Relaxed crystal structures

V2RhC (P63/mmc), relaxed in r2SCAN:
{"group": "P6_3/mmc", "cell": {"a": 2.854, "c": 12.879}, "sites": [["V", "4f", "1/3", "2/3", 0.5881], ["Rh", "2c", "1/3", "2/3", 0.25], ["C", "2a", 0, 0, 0]]}

Mn2ZnC (P63/mmc), relaxed in r2SCAN:
{"group": "P6_3/mmc", "cell": {"a": 2.872, "c": 12.804}, "sites": [["Mn", "4f", "1/3", "2/3", 0.5842], ["Zn", "2c", "1/3", "2/3", 0.25], ["C", "2a", 0, 0, 0]]}

V2OsC (P63/mmc), relaxed in r2SCAN:
{"group": "P6_3/mmc", "cell": {"a": 2.837, "c": 13.036}, "sites": [["V", "4f", "1/3", "2/3", 0.5885], ["Os", "2c", "1/3", "2/3", 0.25], ["C", "2a", 0, 0, 0]]}

Mn2RhC (P63/mmc), relaxed in r2SCAN:
{"group": "P6_3/mmc", "cell": {"a": 2.838, "c": 12.87}, "sites": [["Mn", "4f", "1/3", "2/3", 0.5881], ["Rh", "2c", "1/3", "2/3", 0.25], ["C", "2a", 0, 0, 0]]}
